Relaxed structures from a DFT study of interstitial Mg at the threading edge (a-type) dislocation in GaN (P63mc)

They can include metastable forms and reference structures, such as a clean host or a free molecule. Learned potentials proposed many of the starting structures, and made any amorphous part.

The defect in the dipole's cell (Ga340MgN340, charge -1, net moment 1 μB), relaxed in r2SCAN:
681
Lattice="27.1054 0 -0.0001 1.511 27.6512 -0.0001 0 0 10.3674" pbc="T T T"
Ga 16.187 1.602 -0.001
Ga 22.857 1.594 -0.001
Ga 26.249 1.758 -0.001
Ga 2.556 1.943 -0.001
Ga 4.12 4.736 0.001
Ga 7.864 4.752 0.001
Ga 17.973 9.802 0
Ga 21.07 9.772 0
Ga 24.159 9.848 0.001
Ga 14.907 9.93 0
Ga 27.193 10.034 0.001
Ga 11.893 10.119 0
Ga 16.485 12.674 -0.001
Ga 25.594 12.747 -0.001
Ga 13.493 12.88 -0.001
Ga 10.522 13.111 0
Ga 4.452 13.254 0
Ga 7.512 13.274 0
Ga 12.065 15.849 0
Ga 2.905 15.96 0.001
Ga 5.971 16.044 0.002
Ga 9.04 16.003 0.002
Ga 1.313 18.675 -0.001
Ga 10.599 18.74 0.002
Ga 4.396 18.789 0.002
Ga 7.504 18.809 0.002
Ga 26.696 21.359 -0.001
Ga 2.731 21.499 0
Ga 9.092 21.546 0.001
Ga 12.254 21.456 0
Ga 5.91 21.562 0.001
Ga 28.005 24.126 -0.001
Ga 7.503 24.296 -0.001
Ga 15.924 26.669 0
Ga 26.152 26.676 0
Ga 2.455 26.858 0
Ga 12.537 26.851 -0.001
Ga 21.024 20.704 0.178
N 17.975 9.81 1.945
N 21.074 9.777 1.944
N 14.904 9.944 1.947
N 24.166 9.855 1.944
N 27.208 10.046 1.944
N 11.875 10.134 1.946
N 3.033 10.368 1.925
N 8.94 10.409 1.925
N 5.986 10.642 1.902
N 19.522 12.557 1.934
N 22.571 12.579 1.933
N 16.497 12.694 1.941
N 25.581 12.766 1.939
N 13.503 12.902 1.944
N 1.436 13.056 1.937
N 10.529 13.124 1.939
N 4.437 13.283 1.931
N 7.524 13.304 1.931
N 21.034 15.287 1.908
N 18.036 15.418 1.93
N 24.027 15.463 1.93
N 15.071 15.67 1.941
N 26.98 15.77 1.938
N 12.078 15.868 1.942
N 2.89 15.98 1.939
N 9.053 16.021 1.941
N 5.97 16.059 1.941
N 19.57 18.078 1.909
N 22.484 18.099 1.907
N 16.669 18.425 1.933
N 25.382 18.486 1.931
N 13.66 18.613 1.942
N 1.303 18.689 1.941
N 4.392 18.797 1.945
N 7.507 18.816 1.946
N 10.608 18.752 1.946
N 19.519 1.518 1.964
N 16.187 1.58 1.966
N 22.859 1.568 1.966
N 12.809 1.748 1.964
N 26.255 1.73 1.964
N 2.562 1.918 1.966
N 9.414 1.931 1.966
N 5.992 2.095 1.973
N 17.881 4.27 1.96
N 21.161 4.257 1.96
N 24.469 4.332 1.961
N 14.585 4.366 1.961
N 0.729 4.496 1.963
N 11.239 4.534 1.964
N 4.166 4.709 1.972
N 7.815 4.728 1.972
N 19.522 7.004 1.954
N 22.729 7.027 1.954
N 16.323 7.067 1.955
N 25.951 7.141 1.955
N 13.12 7.205 1.956
N 2.09 7.357 1.953
N 9.891 7.407 1.953
N 5.209 7.791 1.953
N 6.777 7.801 1.953
N 18.505 21.139 1.954
N 23.542 21.164 1.954
N 15.422 21.303 1.954
N 26.643 21.347 1.954
N 2.714 21.49 1.953
N 9.098 21.541 1.953
N 12.273 21.452 1.953
N 5.908 21.556 1.953
N 17.469 23.882 1.971
N 24.597 23.899 1.97
N 14.097 24.072 1.96
N 27.99 24.093 1.96
N 4.214 24.235 1.959
N 10.786 24.221 1.959
N 7.504 24.279 1.959
N 19.341 26.444 1.974
N 22.719 26.444 1.974
N 15.919 26.639 1.965
N 26.157 26.64 1.964
N 2.456 26.825 1.962
N 12.536 26.824 1.963
N 5.834 26.979 1.965
N 9.171 26.979 1.965
N 21.027 23.61 2.086
Ga 19.834 19.898 2.468
Ga 22.216 19.918 2.469
Ga 17.848 0.648 2.59
Ga 21.19 0.648 2.59
Ga 14.466 0.822 2.592
Ga 24.586 0.821 2.593
Ga 0.89 1.007 2.594
Ga 11.078 1.008 2.593
Ga 4.307 1.179 2.591
Ga 7.676 1.18 2.591
Ga 16.217 3.425 2.592
Ga 19.518 3.362 2.592
Ga 22.826 3.411 2.592
Ga 12.88 3.584 2.592
Ga 26.182 3.564 2.593
Ga 2.48 3.754 2.597
Ga 9.496 3.77 2.596
Ga 5.992 3.971 2.597
Ga 17.908 6.111 2.592
Ga 21.131 6.096 2.592
Ga 14.686 6.207 2.592
Ga 24.368 6.17 2.592
Ga 0.524 6.33 2.592
Ga 11.449 6.372 2.591
Ga 3.814 6.529 2.594
Ga 8.174 6.55 2.593
Ga 19.518 8.841 2.594
Ga 16.401 8.907 2.595
Ga 22.645 8.863 2.594
Ga 13.322 9.047 2.596
Ga 25.752 8.976 2.596
Ga 1.697 9.181 2.598
Ga 10.289 9.237 2.597
Ga 4.608 9.546 2.591
Ga 7.375 9.562 2.591
Ga 17.977 11.643 2.592
Ga 21.054 11.606 2.591
Ga 24.127 11.686 2.592
Ga 14.941 11.787 2.594
Ga 27.15 11.888 2.593
Ga 11.942 11.985 2.593
Ga 3.006 12.188 2.593
Ga 8.97 12.23 2.593
Ga 5.986 12.397 2.593
Ga 19.508 14.375 2.585
Ga 22.572 14.397 2.585
Ga 16.489 14.528 2.59
Ga 25.586 14.599 2.59
Ga 13.514 14.752 2.591
Ga 1.442 14.888 2.591
Ga 10.523 14.956 2.593
Ga 4.448 15.088 2.595
Ga 7.504 15.108 2.595
Ga 21.034 17.072 2.575
Ga 18.034 17.239 2.584
Ga 24.03 17.284 2.583
Ga 15.107 17.52 2.586
Ga 26.954 17.61 2.587
Ga 12.097 17.707 2.591
Ga 2.873 17.804 2.593
Ga 9.044 17.845 2.594
Ga 5.955 17.881 2.594
Ga 16.907 20.255 2.603
Ga 25.151 20.308 2.602
Ga 13.807 20.448 2.592
Ga 1.162 20.515 2.593
Ga 4.327 20.625 2.592
Ga 7.5 20.646 2.592
Ga 10.665 20.583 2.592
Ga 19.155 22.915 2.584
Ga 22.904 22.936 2.584
Ga 15.728 23.124 2.582
Ga 26.346 23.164 2.583
Ga 2.582 23.318 2.588
Ga 12.407 23.284 2.588
Ga 5.869 23.389 2.59
Ga 9.133 23.376 2.589
Ga 21.028 25.494 2.6
Ga 17.587 25.711 2.587
Ga 24.479 25.725 2.587
Ga 14.189 25.901 2.59
Ga 27.897 25.919 2.59
Ga 4.173 26.072 2.59
Ga 7.503 26.12 2.59
Ga 10.825 26.06 2.59
N 20.23 19.872 4.449
N 21.823 19.885 4.45
N 17.912 6.118 4.546
N 21.125 6.106 4.546
N 14.71 6.21 4.545
N 24.345 6.178 4.545
N 0.443 6.323 4.541
N 11.533 6.36 4.541
N 3.558 6.49 4.522
N 8.436 6.508 4.521
N 19.515 8.837 4.538
N 16.403 8.899 4.538
N 22.639 8.859 4.538
N 13.339 9.033 4.537
N 25.736 8.966 4.536
N 1.658 9.162 4.532
N 10.33 9.215 4.533
N 4.536 9.533 4.503
N 7.45 9.547 4.503
N 17.968 11.628 4.532
N 21.054 11.593 4.531
N 24.135 11.672 4.531
N 14.935 11.772 4.535
N 27.155 11.874 4.533
N 11.938 11.966 4.536
N 3.003 12.183 4.524
N 8.975 12.223 4.525
N 5.987 12.361 4.513
N 19.499 14.352 4.518
N 22.583 14.374 4.518
N 16.487 14.519 4.529
N 25.591 14.592 4.528
N 13.507 14.732 4.535
N 1.449 14.877 4.53
N 10.515 14.944 4.533
N 4.455 15.07 4.528
N 7.497 15.09 4.529
N 21.035 17.023 4.492
N 18.072 17.245 4.512
N 23.996 17.29 4.511
N 15.126 17.503 4.532
N 26.937 17.598 4.53
N 12.102 17.694 4.537
N 2.868 17.793 4.535
N 9.04 17.835 4.537
N 5.951 17.872 4.536
N 17.08 20.236 4.55
N 24.981 20.292 4.549
N 13.863 20.439 4.546
N 28.213 20.51 4.545
N 4.31 20.625 4.545
N 7.499 20.646 4.545
N 10.68 20.58 4.545
N 15.744 23.127 4.549
N 26.332 23.171 4.548
N 5.867 23.4 4.55
N 9.133 23.385 4.55
N 17.841 0.688 4.559
N 21.197 0.689 4.559
N 14.463 0.849 4.556
N 24.589 0.853 4.556
N 0.89 1.036 4.557
N 11.077 1.032 4.557
N 4.312 1.212 4.561
N 7.67 1.21 4.561
N 16.216 3.447 4.553
N 19.518 3.385 4.554
N 22.827 3.436 4.553
N 12.886 3.601 4.553
N 26.175 3.586 4.553
N 2.468 3.77 4.56
N 9.509 3.782 4.561
N 5.993 4.031 4.573
N 19.171 22.931 4.575
N 22.893 22.954 4.573
N 2.575 23.33 4.55
N 12.413 23.292 4.551
N 21.03 25.575 4.592
N 17.587 25.739 4.556
N 24.481 25.757 4.556
N 14.189 25.922 4.555
N 27.896 25.945 4.554
N 4.176 26.097 4.555
N 7.502 26.139 4.554
N 10.821 26.082 4.555
Ga 4.882 7.71 5.088
Ga 7.108 7.723 5.088
Ga 19.519 1.535 5.184
Ga 16.189 1.6 5.183
Ga 22.856 1.592 5.183
Ga 12.817 1.765 5.183
Ga 26.246 1.753 5.183
Ga 2.554 1.938 5.183
Ga 9.423 1.948 5.183
Ga 5.993 2.126 5.18
Ga 17.882 4.28 5.182
Ga 21.158 4.269 5.182
Ga 24.459 4.347 5.18
Ga 14.594 4.376 5.18
Ga 0.706 4.507 5.178
Ga 11.263 4.541 5.178
Ga 4.118 4.735 5.184
Ga 7.865 4.751 5.184
Ga 19.52 7.006 5.182
Ga 22.714 7.03 5.181
Ga 16.335 7.067 5.181
Ga 25.904 7.142 5.18
Ga 13.168 7.201 5.179
Ga 1.941 7.348 5.18
Ga 10.042 7.394 5.18
Ga 17.973 9.803 5.184
Ga 21.07 9.771 5.184
Ga 24.16 9.849 5.185
Ga 14.91 9.935 5.184
Ga 27.19 10.04 5.185
Ga 11.894 10.121 5.184
Ga 3.009 10.368 5.18
Ga 8.966 10.406 5.18
Ga 5.987 10.566 5.169
Ga 19.517 12.546 5.183
Ga 22.575 12.569 5.183
Ga 16.493 12.688 5.183
Ga 25.585 12.761 5.182
Ga 13.497 12.886 5.183
Ga 1.443 13.049 5.183
Ga 10.524 13.113 5.184
Ga 4.45 13.257 5.184
Ga 7.512 13.276 5.184
Ga 21.035 15.266 5.185
Ga 18.047 15.422 5.178
Ga 24.018 15.468 5.178
Ga 15.069 15.655 5.182
Ga 26.985 15.76 5.182
Ga 12.072 15.853 5.185
Ga 2.898 15.965 5.185
Ga 5.969 16.046 5.186
Ga 9.043 16.005 5.186
Ga 19.639 18.107 5.168
Ga 22.418 18.126 5.169
Ga 16.71 18.406 5.187
Ga 25.344 18.469 5.188
Ga 13.682 18.596 5.185
Ga 1.283 18.676 5.186
Ga 10.612 18.74 5.186
Ga 4.383 18.789 5.186
Ga 7.504 18.809 5.186
Ga 18.807 21.112 5.179
Ga 23.249 21.139 5.179
Ga 15.531 21.29 5.177
Ga 26.538 21.339 5.177
Ga 12.311 21.448 5.182
Ga 2.676 21.49 5.182
Ga 9.106 21.542 5.183
Ga 5.897 21.558 5.183
Ga 21.03 23.687 5.214
Ga 17.498 23.891 5.18
Ga 24.57 23.913 5.18
Ga 14.119 24.079 5.18
Ga 27.968 24.106 5.18
Ga 4.206 24.249 5.182
Ga 10.793 24.232 5.182
Ga 7.503 24.29 5.182
Ga 19.341 26.477 5.19
Ga 22.719 26.48 5.191
Ga 15.932 26.656 5.184
Ga 26.144 26.663 5.184
Ga 2.447 26.848 5.183
Ga 12.544 26.842 5.183
Ga 5.835 27 5.182
Ga 9.17 26.998 5.182
N 19.519 1.515 7.15
N 16.186 1.581 7.149
N 22.859 1.569 7.149
N 12.809 1.748 7.147
N 26.255 1.731 7.147
N 2.562 1.918 7.149
N 9.414 1.931 7.15
N 17.881 4.269 7.144
N 21.161 4.256 7.144
N 24.469 4.333 7.144
N 14.585 4.366 7.145
N 0.729 4.497 7.147
N 11.239 4.534 7.147
N 19.522 7.004 7.137
N 22.729 7.027 7.138
N 16.323 7.067 7.138
N 25.95 7.141 7.138
N 13.12 7.205 7.139
N 2.089 7.357 7.136
N 9.891 7.407 7.137
N 5.209 7.791 7.136
N 6.777 7.801 7.136
N 17.976 9.812 7.129
N 21.074 9.778 7.128
N 14.904 9.945 7.13
N 24.165 9.856 7.128
N 27.207 10.047 7.126
N 11.875 10.134 7.129
N 3.033 10.368 7.109
N 8.94 10.409 7.109
N 5.986 10.642 7.085
N 19.523 12.562 7.119
N 22.57 12.584 7.118
N 16.498 12.696 7.123
N 25.581 12.768 7.121
N 13.503 12.902 7.127
N 1.436 13.056 7.12
N 10.529 13.124 7.122
N 4.437 13.283 7.114
N 7.524 13.304 7.114
N 21.034 15.3 7.106
N 18.038 15.423 7.109
N 24.025 15.468 7.108
N 15.07 15.67 7.124
N 26.981 15.77 7.122
N 12.078 15.868 7.126
N 2.89 15.98 7.123
N 9.053 16.021 7.124
N 5.97 16.059 7.124
N 19.565 18.118 7.076
N 22.489 18.136 7.076
N 16.665 18.42 7.119
N 25.386 18.48 7.119
N 13.661 18.612 7.126
N 1.303 18.687 7.125
N 4.392 18.796 7.128
N 7.507 18.816 7.129
N 10.608 18.751 7.128
N 18.553 21.112 7.091
N 23.495 21.138 7.091
N 15.432 21.304 7.116
N 26.633 21.348 7.116
N 2.711 21.489 7.129
N 9.098 21.541 7.134
N 12.276 21.452 7.129
N 5.907 21.556 7.133
N 17.447 23.883 7.136
N 24.619 23.901 7.136
N 14.093 24.071 7.138
N 27.994 24.093 7.138
N 4.215 24.235 7.141
N 10.785 24.221 7.141
N 7.504 24.279 7.141
N 15.917 26.639 7.147
N 26.16 26.641 7.147
N 2.457 26.825 7.145
N 12.535 26.824 7.145
N 5.834 26.979 7.148
N 9.171 26.979 7.148
N 5.992 2.095 7.156
N 4.166 4.709 7.155
N 7.815 4.728 7.156
N 21.031 23.607 7.206
N 19.33 26.445 7.156
N 22.731 26.447 7.156
Ga 21.033 17.11 7.743
Ga 17.845 0.65 7.782
Ga 21.193 0.649 7.782
Ga 14.465 0.823 7.776
Ga 24.588 0.822 7.776
Ga 0.891 1.007 7.776
Ga 11.077 1.008 7.776
Ga 4.308 1.179 7.774
Ga 7.675 1.18 7.773
Ga 16.216 3.425 7.776
Ga 19.518 3.361 7.777
Ga 22.827 3.411 7.777
Ga 12.88 3.585 7.776
Ga 26.182 3.564 7.776
Ga 2.48 3.754 7.78
Ga 9.496 3.77 7.78
Ga 5.992 3.971 7.78
Ga 17.908 6.111 7.776
Ga 21.131 6.096 7.776
Ga 14.686 6.208 7.776
Ga 24.368 6.171 7.776
Ga 0.524 6.33 7.775
Ga 11.449 6.372 7.775
Ga 3.814 6.529 7.777
Ga 8.174 6.55 7.777
Ga 19.518 8.842 7.777
Ga 16.402 8.908 7.778
Ga 22.645 8.864 7.778
Ga 13.323 9.047 7.779
Ga 25.752 8.976 7.779
Ga 1.696 9.181 7.781
Ga 10.289 9.237 7.78
Ga 4.608 9.546 7.775
Ga 7.375 9.562 7.774
Ga 17.977 11.645 7.776
Ga 21.054 11.608 7.775
Ga 24.127 11.689 7.776
Ga 14.942 11.788 7.776
Ga 27.15 11.889 7.775
Ga 11.942 11.985 7.776
Ga 3.006 12.188 7.776
Ga 8.97 12.229 7.777
Ga 5.986 12.397 7.777
Ga 19.507 14.382 7.77
Ga 22.574 14.404 7.77
Ga 16.491 14.531 7.771
Ga 25.584 14.601 7.771
Ga 13.514 14.751 7.774
Ga 1.443 14.887 7.775
Ga 10.522 14.956 7.776
Ga 4.448 15.087 7.778
Ga 7.504 15.108 7.778
Ga 18.047 17.249 7.762
Ga 24.018 17.292 7.762
Ga 15.105 17.517 7.775
Ga 26.957 17.607 7.776
Ga 12.096 17.707 7.775
Ga 2.874 17.803 7.777
Ga 9.044 17.845 7.777
Ga 5.955 17.881 7.777
Ga 19.883 19.931 7.773
Ga 22.17 19.949 7.77
Ga 16.914 20.254 7.752
Ga 25.143 20.307 7.753
Ga 13.81 20.449 7.764
Ga 1.159 20.516 7.765
Ga 4.326 20.625 7.771
Ga 7.5 20.646 7.773
Ga 10.666 20.584 7.771
Ga 19.058 22.88 7.799
Ga 23 22.903 7.799
Ga 15.71 23.121 7.769
Ga 26.364 23.161 7.77
Ga 2.586 23.317 7.769
Ga 12.403 23.283 7.769
Ga 5.87 23.388 7.772
Ga 9.132 23.376 7.771
Ga 21.03 25.522 7.803
Ga 17.579 25.709 7.777
Ga 24.488 25.724 7.777
Ga 14.186 25.902 7.772
Ga 27.9 25.92 7.773
Ga 4.174 26.072 7.772
Ga 7.503 26.12 7.772
Ga 10.824 26.06 7.772
N 17.833 0.696 9.747
N 21.205 0.697 9.747
N 14.457 0.86 9.739
N 24.595 0.864 9.739
N 0.894 1.044 9.74
N 11.073 1.04 9.74
N 4.314 1.216 9.744
N 7.669 1.214 9.744
N 16.214 3.45 9.737
N 19.518 3.386 9.737
N 22.829 3.44 9.737
N 12.884 3.605 9.737
N 26.177 3.59 9.736
N 2.469 3.773 9.744
N 9.508 3.784 9.744
N 17.912 6.118 9.73
N 21.125 6.106 9.729
N 14.71 6.211 9.728
N 24.345 6.179 9.728
N 0.444 6.324 9.725
N 11.532 6.361 9.725
N 3.559 6.49 9.705
N 8.436 6.508 9.705
N 19.515 8.837 9.722
N 16.403 8.898 9.722
N 22.639 8.858 9.721
N 13.338 9.03 9.721
N 25.736 8.965 9.719
N 1.661 9.159 9.716
N 10.329 9.214 9.717
N 4.537 9.53 9.687
N 7.45 9.546 9.686
N 17.968 11.627 9.716
N 21.054 11.594 9.714
N 24.134 11.671 9.715
N 14.929 11.763 9.718
N 27.162 11.864 9.715
N 11.934 11.961 9.719
N 3.007 12.179 9.707
N 8.974 12.22 9.708
N 5.989 12.359 9.696
N 19.498 14.357 9.703
N 22.584 14.379 9.703
N 16.465 14.495 9.71
N 25.613 14.566 9.708
N 13.494 14.722 9.718
N 1.461 14.867 9.713
N 10.51 14.94 9.716
N 4.46 15.066 9.711
N 7.497 15.087 9.712
N 21.035 17.07 9.671
N 18 17.189 9.691
N 24.068 17.234 9.691
N 15.079 17.482 9.717
N 26.983 17.577 9.715
N 12.079 17.686 9.72
N 2.89 17.786 9.718
N 9.034 17.831 9.72
N 5.957 17.868 9.719
N 19.571 19.818 9.708
N 22.488 19.84 9.705
N 16.782 20.224 9.699
N 25.277 20.283 9.699
N 13.758 20.436 9.72
N 1.21 20.508 9.719
N 4.342 20.623 9.724
N 7.498 20.644 9.726
N 10.646 20.578 9.725
N 18.933 22.875 9.727
N 23.128 22.905 9.727
N 15.666 23.14 9.738
N 26.408 23.186 9.737
N 2.603 23.337 9.733
N 12.384 23.299 9.734
N 5.873 23.403 9.733
N 9.126 23.388 9.733
N 21.03 25.618 9.739
N 17.569 25.757 9.742
N 24.499 25.776 9.742
N 14.176 25.937 9.737
N 27.91 25.961 9.737
N 4.182 26.104 9.738
N 7.502 26.143 9.737
N 10.816 26.089 9.738
N 5.993 4.033 9.756
Ga 4.883 7.708 10.272
Ga 7.109 7.723 10.273
Mg 21.03 23.573 10.338
Ga 19.518 1.533 10.364
Ga 12.814 1.77 10.366
Ga 9.421 1.952 10.366
Ga 5.993 2.128 10.364
Ga 17.882 4.28 10.365
Ga 21.158 4.269 10.365
Ga 24.46 4.349 10.364
Ga 14.593 4.378 10.364
Ga 0.707 4.509 10.362
Ga 11.261 4.542 10.361
Ga 19.52 7.006 10.365
Ga 22.714 7.03 10.365
Ga 16.335 7.066 10.365
Ga 25.905 7.142 10.363
Ga 13.166 7.2 10.363
Ga 1.943 7.347 10.364
Ga 10.041 7.394 10.364
Ga 3.011 10.366 10.364
Ga 8.966 10.405 10.364
Ga 5.987 10.565 10.353
Ga 19.518 12.549 10.366
Ga 22.574 12.571 10.366
Ga 1.446 13.043 10.366
Ga 21.035 15.288 10.35
Ga 18.019 15.393 10.363
Ga 24.047 15.438 10.364
Ga 15.055 15.643 10.364
Ga 26.998 15.748 10.364
Ga 19.551 18.053 10.353
Ga 22.505 18.075 10.352
Ga 16.654 18.396 10.355
Ga 25.398 18.46 10.355
Ga 13.651 18.595 10.366
Ga 18.372 21.126 10.35
Ga 23.677 21.157 10.351
Ga 15.37 21.31 10.366
Ga 17.432 23.911 10.363
Ga 24.636 23.934 10.363
Ga 14.081 24.099 10.366
Ga 10.779 24.24 10.366
Ga 4.219 24.258 10.366
Ga 19.364 26.467 10.36
Ga 22.697 26.469 10.361
Ga 5.837 27.006 10.366
Ga 9.168 27.003 10.366
